Relaxed structures from a DFT study of the reaction H(g) + Cl* → HCl(g) (abstraction by a radical) at a surface C atom on otherwise H-covered 4H-SiC(000-1)

They can include metastable forms and reference structures, such as a clean host or a free molecule. Learned potentials proposed many of the starting structures, and made any amorphous part.

A slab (C48ClH23Si48), relaxed in r2SCAN+rVV10 with the first 36 atoms held:
120
Lattice="10.6518 0 0 -5.3259 9.2247 0 0 0 27.5" pbc="T T F"
H 3.551 0 6
H 8.877 0 6
H 0.888 1.538 6
H 6.213 1.538 6
H -1.775 3.075 6
H 3.551 3.075 6
H 0.888 4.612 6
H 6.213 4.612 6
H -1.775 6.15 6
H 3.551 6.15 6
H -4.438 7.687 6
H 0.888 7.687 6
Si 3.551 0 7.49
Si 8.877 0 7.49
Si 0.888 1.538 7.49
Si 6.213 1.538 7.49
Si -1.775 3.075 7.49
Si 3.551 3.075 7.49
Si 0.888 4.612 7.49
Si 6.213 4.612 7.49
Si -1.775 6.15 7.49
Si 3.551 6.15 7.49
Si -4.438 7.687 7.49
Si 0.888 7.687 7.49
C 0 0 8.117
C 5.326 0 8.117
C 2.663 1.538 8.117
C 7.989 1.538 8.117
C 0 3.075 8.117
C 5.326 3.075 8.117
C -2.663 4.612 8.117
C 2.663 4.612 8.117
C 0 6.15 8.117
C 5.326 6.15 8.117
C -2.663 7.687 8.117
C 2.663 7.687 8.117
Si 0 0 10.007
Si 5.326 0 10.007
Si 2.663 1.537 10.007
Si 7.989 1.537 10.008
Si 0 3.075 10.007
Si 5.326 3.075 10.007
Si -2.663 4.612 10.007
Si 2.663 4.613 10.007
Si 0 6.15 10.007
Si 5.326 6.15 10.007
Si -2.663 7.687 10.008
Si 2.663 7.688 10.007
C 3.551 0 10.641
C 8.876 0 10.642
C 0.888 1.538 10.641
C 6.214 1.537 10.641
C -1.775 3.075 10.642
C 3.551 3.075 10.641
C 0.888 4.612 10.641
C 6.214 4.612 10.641
C -1.775 6.15 10.642
C 3.551 6.15 10.641
C -4.438 7.687 10.642
C 0.888 7.687 10.642
Si 8.877 0 12.526
Si 0.886 1.535 12.524
Si 6.216 1.538 12.524
Si -1.775 3.075 12.526
Si 3.551 3.075 12.523
Si 0.887 4.615 12.525
Si 6.216 4.612 12.524
Si -1.776 6.15 12.526
Si 3.549 6.152 12.524
Si -4.439 7.687 12.526
Si 0.887 7.688 12.526
Si -1.777 9.222 12.524
C 1.775 0 13.155
C 7.101 0 13.155
C -0.888 1.538 13.155
C 4.438 1.538 13.152
C 1.776 3.075 13.152
C 7.101 3.075 13.155
C -0.888 4.613 13.155
C 4.438 4.612 13.152
C -3.551 6.15 13.155
C 1.775 6.15 13.155
C -0.888 7.687 13.155
C 4.438 7.687 13.155
Si 1.776 0.001 15.048
Si 7.102 -0.001 15.048
Si 4.449 1.518 15.039
Si 9.763 1.537 15.048
Si 1.753 3.075 15.039
Si 7.1 3.075 15.048
Si -0.889 4.613 15.047
Si 4.449 4.631 15.039
Si 1.776 6.149 15.048
Si -3.55 6.151 15.047
Si -0.887 7.686 15.048
Si 4.439 7.688 15.048
C 3.551 -0.001 15.643
C 8.877 0 15.643
C 0.887 1.537 15.644
C 6.215 1.537 15.643
C -1.776 3.075 15.642
C 3.551 3.075 15.617
C 0.886 4.613 15.643
C 6.214 4.613 15.644
C -1.775 6.15 15.643
C 3.551 6.151 15.644
C -4.438 7.688 15.642
C 0.888 7.687 15.642
H 3.556 0.008 16.743
H 8.877 0 16.744
H 0.891 1.546 16.743
H 6.205 1.536 16.743
H -1.775 3.075 16.743
H 0.891 4.604 16.743
H 6.204 4.614 16.743
H 3.556 6.143 16.743
H -1.776 6.15 16.743
H -4.438 7.687 16.743
H 0.888 7.687 16.743
Cl 3.551 3.075 17.455

A slab (C48H23Si48, net moment 1 μB), relaxed in r2SCAN+rVV10 with the first 36 atoms held:
119
Lattice="10.6518 0 0 -5.3259 9.2247 0 0 0 27.5" pbc="T T F"
H 3.551 0 6
H 8.877 0 6
H 0.888 1.538 6
H 6.213 1.538 6
H -1.775 3.075 6
H 3.551 3.075 6
H 0.888 4.612 6
H 6.213 4.612 6
H -1.775 6.15 6
H 3.551 6.15 6
H -4.438 7.687 6
H 0.888 7.687 6
Si 3.551 0 7.49
Si 8.877 0 7.49
Si 0.888 1.538 7.49
Si 6.213 1.538 7.49
Si -1.775 3.075 7.49
Si 3.551 3.075 7.49
Si 0.888 4.612 7.49
Si 6.213 4.612 7.49
Si -1.775 6.15 7.49
Si 3.551 6.15 7.49
Si -4.438 7.687 7.49
Si 0.888 7.687 7.49
C 0 0 8.117
C 5.326 0 8.117
C 2.663 1.538 8.117
C 7.989 1.538 8.117
C 0 3.075 8.117
C 5.326 3.075 8.117
C -2.663 4.612 8.117
C 2.663 4.612 8.117
C 0 6.15 8.117
C 5.326 6.15 8.117
C -2.663 7.687 8.117
C 2.663 7.687 8.117
Si 0 -0.001 10.007
Si 5.326 0 10.007
Si 2.663 1.538 10.008
Si 7.989 1.538 10.007
Si 0 3.075 10.007
Si 5.325 3.075 10.008
Si -2.662 4.612 10.007
Si 2.663 4.612 10.008
Si 5.326 6.15 10.007
Si 0 6.15 10.007
Si -2.663 7.687 10.007
Si 2.663 7.688 10.007
C 3.55 -0.001 10.641
C 8.876 0 10.642
C 0.887 1.537 10.641
C 6.214 1.537 10.641
C -1.775 3.075 10.642
C 3.551 3.075 10.645
C 0.887 4.613 10.641
C 6.214 4.612 10.641
C -1.775 6.15 10.642
C 3.55 6.15 10.641
C -4.438 7.687 10.642
C 0.888 7.687 10.642
Si 8.876 0 12.525
Si 0.885 1.535 12.524
Si 6.217 1.536 12.524
Si -1.775 3.075 12.526
Si 3.551 3.075 12.533
Si 0.885 4.615 12.524
Si 6.217 4.614 12.524
Si -1.775 6.15 12.525
Si 3.55 6.153 12.524
Si -4.438 7.687 12.526
Si 0.888 7.687 12.526
Si -1.776 9.221 12.524
C 4.442 1.53 13.147
C 1.767 3.075 13.147
C 4.442 4.619 13.147
C 1.775 0 13.156
C 7.102 -0.001 13.156
C 9.763 1.537 13.156
C 7.101 3.075 13.156
C -0.889 4.613 13.156
C 1.775 6.15 13.156
C -3.55 6.151 13.156
C -0.887 7.686 13.156
C 4.438 7.689 13.156
Si 1.776 0.001 15.047
Si 9.762 1.537 15.047
Si 7.1 3.075 15.047
Si -0.89 4.613 15.047
Si 1.776 6.149 15.047
Si -3.549 6.151 15.047
Si -0.887 7.685 15.047
Si 4.439 7.689 15.047
Si 1.777 9.223 15.047
Si 4.445 1.525 15.051
Si 1.761 3.075 15.051
Si 4.445 4.624 15.051
C 3.551 3.075 15.486
C 8.877 0 15.644
C 0.884 1.535 15.647
C 6.218 1.536 15.647
C -1.776 3.075 15.643
C 0.884 4.615 15.647
C 6.217 4.614 15.647
C -1.775 6.15 15.644
C 3.55 6.154 15.647
C -4.438 7.688 15.643
C 0.888 7.687 15.643
C -1.776 9.221 15.647
H 8.877 0 16.745
H 0.883 1.533 16.747
H 6.22 1.535 16.747
H -1.776 3.075 16.744
H 0.883 4.617 16.747
H 6.22 4.614 16.747
H -1.775 6.15 16.745
H 3.549 6.156 16.747
H -4.438 7.688 16.744
H 0.888 7.687 16.744
H -1.777 9.218 16.747
